Relaxed structures: P4/nmm PrOCl(001) on P63/mmc MoSe2(0001)

3 cells of PrOCl(001) on 5 of MoSe2(0001), with [110] along [1-100]; the film is strained by −0.4% and −4.1% in the plane and +2.8% along its normal. The learned potential PET-MAD placed the film on the substrate, for up to three pairs of terminations. DFT then relaxed up to 6 Å on each side of the interface, with the rest of the substrate held and the rest of the film rigid, and the same atoms of each slab alone.

The interface (18 Cl, 20 Mo, 18 O, 18 Pr and 40 Se atoms), relaxed in r2SCAN+rVV10:
114
Lattice="0 5.733 0 -8.2749 -2.8665 0 0 0 60.48" pbc="T T F"
Se -6.615 -1.911 7.426
Se -8.27 0.955 7.426
Se -4.96 0.955 7.426
Se -1.65 0.955 7.426
Se -3.305 3.822 7.426
Mo -8.272 -0.956 9.081
Mo -4.962 -0.956 9.081
Mo -6.617 1.91 9.081
Mo -3.307 1.91 9.081
Mo -1.652 4.777 9.081
Se -6.617 -1.912 10.73
Se -8.273 0.954 10.73
Se -4.963 0.954 10.73
Se -1.653 0.954 10.73
Se -3.308 3.821 10.73
Se -4.965 -0.956 14.015
Se -6.62 1.911 14.015
Se -3.31 1.911 14.015
Se 0 1.911 14.015
Se -1.655 4.777 14.015
Mo -6.62 -1.911 15.674
Mo -4.965 0.956 15.674
Mo -1.655 0.956 15.674
Mo -3.31 3.822 15.674
Mo 0 3.822 15.674
Se -4.965 -0.956 17.333
Se -6.62 1.911 17.333
Se -3.31 1.911 17.333
Se 0 1.911 17.333
Se -1.655 4.777 17.333
Se -6.62 -1.911 20.578
Se -4.965 0.956 20.578
Se -1.655 0.956 20.578
Se -3.31 3.822 20.578
Se 0 3.822 20.578
Mo -4.965 -0.956 22.237
Mo -6.62 1.911 22.237
Mo -3.31 1.911 22.237
Mo 0 1.911 22.237
Mo -1.655 4.777 22.237
Se -6.62 -1.911 23.896
Se -4.965 0.956 23.896
Se -1.655 0.956 23.896
Se -3.31 3.822 23.896
Se 0 3.822 23.896
Se -8.272 -0.947 27.123
Se -4.97 -0.947 27.124
Se -6.621 1.917 27.126
Se -3.313 1.923 27.121
Se -1.655 4.79 27.121
Mo -6.621 -1.906 28.782
Mo -4.965 0.963 28.78
Mo -1.655 0.971 28.774
Mo -3.312 3.836 28.775
Mo -0.002 3.83 28.78
Se -4.967 -0.95 30.434
Se -6.621 1.908 30.435
Se -3.309 1.93 30.428
Se 0 1.918 30.434
Se -1.658 4.798 30.428
Cl -6.696 -2.309 33.654
Cl -3.938 0.513 33.656
Cl -1.179 3.373 33.656
Pr -6.696 0.527 35.069
Pr -1.18 0.533 35.075
Pr -3.938 3.399 35.075
O -8.075 -0.903 36.318
O -5.317 -0.903 36.318
O -8.075 1.963 36.31
O -5.317 1.963 36.311
O -2.559 1.964 36.317
O -2.559 4.83 36.317
Pr -3.939 0.531 37.556
Pr -6.697 3.395 37.554
Pr -1.179 3.398 37.556
Cl -6.697 0.531 38.912
Cl -1.18 0.531 38.912
Cl -3.938 3.397 38.912
Cl -3.939 0.533 40.698
Cl -6.697 3.4 40.698
Cl -1.181 3.4 40.698
Pr -6.699 0.534 42.058
Pr -1.182 0.534 42.058
Pr -3.94 3.4 42.058
O -8.078 -0.9 43.3
O -5.32 -0.9 43.303
O -8.079 1.966 43.303
O -5.32 1.967 43.3
O -2.562 1.966 43.303
O -2.562 4.833 43.3
Pr -3.94 0.534 44.544
Pr -6.698 3.401 44.544
Pr -1.182 3.401 44.544
Cl -6.697 0.531 45.905
Cl -1.18 0.531 45.905
Cl -3.938 3.397 45.905
Cl -3.939 0.533 47.691
Cl -6.697 3.4 47.691
Cl -1.181 3.4 47.691
Pr -6.698 0.536 49.092
Pr -1.181 0.536 49.092
Pr -3.939 3.403 49.092
O -8.074 -0.898 50.353
O -5.315 -0.899 50.355
O -8.073 1.967 50.355
O -5.316 1.968 50.353
O -2.556 1.967 50.355
O -2.558 4.835 50.353
Pr -3.938 0.534 51.622
Pr -6.696 3.4 51.622
Pr -1.18 3.401 51.622
Cl -6.694 0.532 53.081
Cl -1.178 0.532 53.081
Cl -3.936 3.399 53.081

The strained slab of P4/nmm PrOCl(001) alone (18 Cl, 18 O and 18 Pr atoms), relaxed in r2SCAN+rVV10:
54
Lattice="0 5.733 0 -8.2749 -2.8665 0 0 0 33.6" pbc="T T F"
Cl -3.938 0.536 7.122
Cl -6.696 3.403 7.122
Cl -1.18 3.403 7.122
Pr -6.697 0.538 8.564
Pr -1.18 0.538 8.564
Pr -3.938 3.405 8.564
O -8.076 -0.895 9.806
O -5.317 -0.895 9.806
O -8.076 1.971 9.806
O -5.318 1.971 9.806
O -2.559 1.971 9.806
O -2.559 4.838 9.806
Pr -3.938 0.538 11.048
Pr -6.697 3.404 11.048
Pr -1.18 3.404 11.048
Cl -6.697 0.537 12.412
Cl -1.18 0.537 12.412
Cl -3.938 3.404 12.412
Cl -3.939 0.54 14.197
Cl -6.697 3.406 14.197
Cl -1.181 3.406 14.197
Pr -6.699 0.54 15.557
Pr -1.182 0.54 15.557
Pr -3.941 3.407 15.557
O -8.078 -0.894 16.799
O -5.321 -0.894 16.802
O -8.079 1.973 16.802
O -5.32 1.973 16.799
O -2.562 1.973 16.802
O -2.562 4.839 16.799
Pr -3.94 0.541 18.043
Pr -6.698 3.407 18.043
Pr -1.182 3.407 18.043
Cl -6.697 0.537 19.404
Cl -1.18 0.537 19.404
Cl -3.938 3.404 19.404
Cl -3.939 0.54 21.19
Cl -6.697 3.406 21.19
Cl -1.181 3.406 21.19
Pr -6.698 0.543 22.591
Pr -1.181 0.543 22.591
Pr -3.94 3.409 22.591
O -8.075 -0.892 23.852
O -5.315 -0.893 23.854
O -8.073 1.973 23.854
O -5.316 1.974 23.852
O -2.557 1.973 23.854
O -2.558 4.841 23.852
Pr -3.938 0.54 25.121
Pr -6.697 3.407 25.121
Pr -1.18 3.407 25.121
Cl -6.694 0.539 26.58
Cl -1.178 0.539 26.58
Cl -3.936 3.405 26.58
